Relaxed structures: I4mm BaSrTi2O6(100) [perovskite (110)] on I-42d CuInSe2(110)

2 cells of BaSrTi2O6(100) on 2 of CuInSe2(110), with [001] along [1-10]; the film is strained by +4.1% and +3.2% in the plane and −1.0% along its normal. The learned potential PET-MAD placed the film on the substrate, for up to three pairs of terminations. DFT then relaxed up to 6 Å on each side of the interface, with the rest of the substrate held and the rest of the film rigid, and the same atoms of each slab alone.

The interface (14 Ba, 22 Cu, 22 In, 84 O, 44 Se, 14 Sr and 28 Ti atoms), relaxed in r2SCAN+rVV10:
228
Lattice="4.7131 6.689 0 -9.4933 6.689 0 0 0 56" pbc="T T F"
Se -6.941 7.616 7.394
Se 0.162 7.616 7.394
Se -2.388 4.078 7.561
Se -4.778 10.767 7.561
In -9.012 6.515 8.266
In -1.908 6.515 8.266
Cu -6.826 9.763 8.283
Cu 0.277 9.763 8.283
Cu -6.184 6.815 9.503
Cu 0.919 6.815 9.503
Se -5.91 4.343 9.607
Se 1.193 4.343 9.607
In -1.187 3.265 9.708
In -3.577 9.954 9.708
Se -3.761 7.378 9.839
Se 3.342 7.378 9.839
Se -7.209 7.451 11.607
Se -0.106 7.451 11.607
In -4.744 3.377 11.73
In 2.359 3.377 11.73
Cu -2.399 6.683 11.714
Cu 4.705 6.683 11.714
Se -2.302 4.273 11.865
Se -4.692 10.962 11.865
Se -1.115 0.937 13.655
Se -3.506 7.626 13.655
Cu -1.195 3.345 13.779
In -5.942 6.689 13.779
In 1.161 6.689 13.779
Cu -3.585 10.034 13.779
Se 1.099 4.08 13.902
Se -1.291 10.769 13.902
Se -2.453 4.08 15.701
Se -4.843 10.769 15.701
In 0 0 15.824
Cu -4.747 3.344 15.824
Cu 2.357 3.344 15.824
In -2.39 6.689 15.824
Se -7.057 7.626 15.948
Se 0.046 7.626 15.948
Se -5.862 4.282 17.747
Se 1.241 4.282 17.747
In -1.195 3.345 17.87
Cu -5.942 6.689 17.87
Cu 1.161 6.689 17.87
In -3.585 10.034 17.87
Se -3.648 7.424 17.994
Se 3.455 7.424 17.994
Se -7.199 7.424 19.792
Se -0.096 7.424 19.792
Cu 0 0 19.916
In -4.747 3.344 19.916
In 2.357 3.344 19.916
Cu -2.39 6.689 19.916
Se -2.31 4.282 20.039
Se -4.701 10.971 20.039
Se -1.115 0.937 21.838
Se -3.506 7.626 21.838
Cu -1.195 3.345 21.961
In -5.942 6.689 21.961
In 1.161 6.689 21.961
Cu -3.585 10.034 21.961
Se 1.099 4.08 22.085
Se -1.291 10.769 22.085
Se -2.469 4.091 23.853
Se -4.854 10.778 23.873
In -0.001 0.013 24.027
In -2.396 6.705 24.032
Cu -7.135 10.023 23.998
Cu -0.034 10.023 23.997
Se -7.049 7.627 24.129
Se 0.047 7.629 24.139
Se -5.895 4.331 25.872
Se 1.219 4.356 25.866
In -1.182 3.331 25.983
In -3.593 10.035 26.026
Cu -5.935 6.746 26.09
Cu 1.129 6.766 26.122
Se -3.63 7.439 26.226
Se 3.45 7.423 26.208
In -0.028 9.875 27.86
In -7.13 9.95 27.888
Se -7.193 7.405 28.006
Se -2.385 4.319 28.06
Cu 0.018 0.036 28.185
Cu -2.326 6.784 28.206
Se 0.007 7.33 28.156
Se -4.702 10.936 28.212
O 1.464 3.858 29.728
O -0.905 10.534 29.689
O -3.402 7.285 29.811
O 3.662 7.254 29.786
Ba -1.073 3.033 30.747
Ba -5.81 6.349 30.702
Sr 1.393 6.285 30.784
Sr -3.401 9.63 30.849
Ti -2.488 6.443 31.106
Ti -0.128 9.736 31.149
O -5.869 11.562 31.138
Ti -4.902 13.127 31.078
O -3.326 4.792 31.21
O -8.105 8.131 31.228
O -1.162 8.237 31.158
Ti -7.215 9.732 31.174
O -0.808 5.604 32.094
O 1.391 8.762 32.069
O -5.589 8.935 32.074
O -3.331 12.106 32.087
O 1.334 3.863 32.467
O -3.419 7.213 32.492
O 3.741 7.291 32.481
O -0.997 10.64 32.453
O -1.113 3.229 33.623
Ti -0.127 4.776 33.632
O -5.858 6.56 33.632
Ti -4.862 8.09 33.64
Ti 2.243 8.087 33.642
Ti -2.518 11.455 33.632
O 1.311 6.516 33.744
O -3.438 9.864 33.726
Sr -3.642 4.818 33.77
Sr -8.415 8.148 33.79
Ba -1.205 8.117 33.769
Ba -5.936 11.471 33.753
O 1.235 9.027 34.948
O -1.131 5.662 34.981
O -5.867 8.999 34.976
O -3.522 12.38 34.953
O 1.234 3.974 35.116
O -3.525 7.325 35.123
O 3.626 7.356 35.115
O -1.108 10.692 35.107
Ba -1.232 3.132 36.441
O -3.463 4.868 36.44
Ba -5.978 6.476 36.441
Ti -2.522 6.472 36.441
Sr 1.059 6.453 36.441
O -8.21 8.213 36.44
O -1.098 8.21 36.44
Ti -7.269 9.817 36.441
Sr -3.687 9.797 36.441
Ti -0.159 9.818 36.441
O -5.845 11.554 36.44
Ti -4.906 13.162 36.441
O 1.262 3.978 37.801
O -1.082 5.656 37.826
O -3.484 7.322 37.801
O 3.647 7.329 37.817
O -5.829 9.001 37.826
O 1.247 8.995 37.84
O -1.099 10.673 37.817
O -3.499 12.34 37.84
O -1.082 3.193 39.202
Sr -3.671 4.781 39.203
Ti -0.143 4.801 39.203
O -5.828 6.537 39.202
O 1.267 6.54 39.201
Sr -8.417 8.125 39.203
Ti -4.889 8.146 39.203
Ba -1.248 8.149 39.202
Ti 2.207 8.144 39.203
O -3.48 9.885 39.201
Ba -5.995 11.493 39.202
Ti -2.539 11.489 39.203
O 1.264 3.978 40.601
O -1.082 5.656 40.578
O -3.482 7.323 40.601
O 3.648 7.329 40.587
O -5.829 9.001 40.578
O 1.246 8.995 40.563
O -1.099 10.673 40.587
O -3.501 12.339 40.563
Ba -1.232 3.132 41.963
O -3.463 4.868 41.962
Ba -5.978 6.476 41.963
Ti -2.522 6.472 41.964
Sr 1.059 6.453 41.964
O -8.21 8.213 41.962
O -1.098 8.21 41.963
Ti -7.269 9.817 41.964
Sr -3.687 9.797 41.964
Ti -0.159 9.818 41.964
O -5.845 11.554 41.963
Ti -4.906 13.162 41.964
O 1.262 3.978 43.324
O -1.082 5.656 43.348
O -3.484 7.322 43.324
O 3.647 7.329 43.339
O -5.829 9.001 43.348
O -1.099 10.673 43.339
O 1.247 8.995 43.362
O -3.499 12.34 43.362
O -1.037 3.19 44.737
Sr -3.652 4.739 44.697
Ti -0.087 4.74 44.724
O -5.784 6.535 44.737
O 1.213 6.564 44.724
Sr -8.399 8.083 44.697
Ti -4.834 8.084 44.724
Ti 2.2 8.134 44.749
Ba -1.268 8.161 44.695
O -3.533 9.909 44.724
Ba -6.015 11.505 44.695
Ti -2.547 11.479 44.749
O -1.349 5.683 45.93
O 3.657 7.298 45.906
O -6.095 9.027 45.93
O -1.089 10.642 45.906
O 1.378 8.938 46.201
O -3.369 12.283 46.201
O 1.058 4.22 46.34
O -3.689 7.564 46.34
O -3.601 4.883 47.432
Ti -2.292 6.288 47.365
Sr 1.002 6.563 47.443
Ti 4.364 6.628 47.424
O -8.347 8.227 47.432
O -1.052 8.221 47.403
Ti -7.039 9.633 47.365
Sr -3.745 9.907 47.443
Ti -0.382 9.972 47.424
O -5.798 11.565 47.403
Ba -1.2 3.168 47.62
Ba -5.947 6.512 47.62
O 3.245 7.383 48.528
O -1.502 10.727 48.528
O -1.174 5.72 48.575
O -5.921 9.064 48.575

The strained slab of I4mm BaSrTi2O6(100) [perovskite (110)] alone (14 Ba, 84 O, 14 Sr and 28 Ti atoms), relaxed in r2SCAN+rVV10:
140
Lattice="4.7131 6.689 0 -9.4933 6.689 0 0 0 32" pbc="T T F"
O 1.15 4.16 6.676
O 3.379 7.315 6.652
O -3.597 7.506 6.676
O -1.366 10.658 6.651
Ba -1.201 3.141 7.551
Ba -5.946 6.484 7.551
O -3.455 4.842 7.742
O -8.202 8.186 7.742
Ti 2.131 3.269 7.798
Sr 1.15 6.489 7.784
Ti -2.615 6.616 7.797
Ti 4.46 6.568 7.782
O -1.02 8.106 7.755
Sr -3.598 9.836 7.784
Ti -0.286 9.911 7.782
O -5.766 11.452 7.755
O -0.942 5.552 8.929
O -5.689 8.897 8.928
O 1.387 8.863 8.923
O -3.359 12.207 8.924
O 1.316 3.876 9.285
O -3.43 7.223 9.285
O 3.704 7.259 9.265
O -1.042 10.603 9.264
O -1.111 3.186 10.42
Ti -0.166 4.781 10.436
O -5.857 6.53 10.419
Ti -4.912 8.126 10.435
Ti 2.207 8.158 10.442
Ti -2.539 11.503 10.443
Sr -3.662 4.827 10.495
O 1.254 6.552 10.469
Ba -1.219 8.145 10.509
Sr -8.41 8.171 10.496
O -3.493 9.897 10.47
Ba -5.965 11.49 10.509
O -1.153 5.663 11.776
O -5.899 9.008 11.775
O 1.204 9.05 11.756
O -3.542 12.395 11.756
O 1.216 4.008 11.907
O -3.53 7.352 11.906
O 3.6 7.358 11.894
O -1.147 10.703 11.894
Ba -1.255 3.147 13.223
Ti 2.201 3.143 13.224
O -3.486 4.883 13.223
Ba -6.001 6.491 13.223
Ti -2.545 6.487 13.224
Sr 1.036 6.468 13.224
Ti 4.564 6.488 13.224
O -8.233 8.228 13.223
O -1.121 8.225 13.223
Sr -3.71 9.813 13.224
Ti -0.182 9.833 13.224
O -5.868 11.569 13.223
O 1.239 3.993 14.584
O -1.105 5.671 14.608
O -3.507 7.338 14.584
O 3.624 7.344 14.599
O -5.852 9.016 14.608
O 1.224 9.01 14.623
O -1.122 10.688 14.599
O -3.522 12.355 14.623
O -1.105 3.208 15.984
Sr -3.693 4.796 15.985
Ti -0.166 4.816 15.985
O -5.851 6.553 15.984
O 1.244 6.555 15.984
Sr -8.44 8.14 15.985
Ti -4.912 8.161 15.985
Ba -1.271 8.164 15.985
Ti 2.185 8.159 15.985
O -3.503 9.9 15.984
Ba -6.018 11.508 15.985
Ti -2.562 11.504 15.985
O 1.223 9.01 17.345
O -3.524 12.354 17.345
O 1.241 3.993 17.384
O -1.106 5.671 17.36
O -3.505 7.338 17.384
O 3.625 7.344 17.369
O -5.852 9.016 17.36
O -1.122 10.688 17.369
Ba -1.255 3.147 18.746
Ti 2.201 3.143 18.746
O -3.486 4.883 18.745
Ba -6.001 6.491 18.746
Ti -2.545 6.487 18.746
Sr 1.036 6.468 18.747
Ti 4.564 6.488 18.747
O -8.233 8.228 18.745
O -1.121 8.225 18.745
Sr -3.71 9.813 18.747
Ti -0.182 9.833 18.747
O -5.868 11.569 18.745
O 1.239 3.993 20.107
O -1.105 5.671 20.131
O -3.507 7.338 20.107
O 3.624 7.344 20.122
O -5.852 9.016 20.131
O 1.224 9.01 20.145
O -1.122 10.688 20.122
O -3.522 12.355 20.145
O -1.06 3.205 21.52
Sr -3.675 4.754 21.48
Ti -0.11 4.755 21.507
O -5.807 6.55 21.52
O 1.19 6.579 21.507
Sr -8.422 8.098 21.48
Ti -4.857 8.1 21.507
Ti 2.177 8.15 21.531
Ba -1.291 8.176 21.478
O -3.556 9.924 21.507
Ba -6.038 11.521 21.478
Ti -2.57 11.494 21.531
O -1.371 5.698 22.712
O 3.634 7.313 22.689
O -6.118 9.042 22.712
O -1.113 10.658 22.689
O 1.355 8.954 22.983
O -3.392 12.298 22.983
O 1.035 4.235 23.122
O -3.712 7.58 23.122
Ti -2.315 6.303 24.147
Ti -7.062 9.648 24.147
O -3.624 4.898 24.214
Sr 0.979 6.578 24.226
Ti 4.341 6.643 24.206
O -8.37 8.242 24.214
O -1.075 8.236 24.186
Sr -3.768 9.922 24.226
Ti -0.405 9.987 24.206
O -5.821 11.58 24.186
Ba -1.223 3.183 24.402
Ba -5.97 6.527 24.402
O 3.222 7.398 25.311
O -1.525 10.742 25.311
O -1.197 5.735 25.358
O -5.944 9.079 25.358
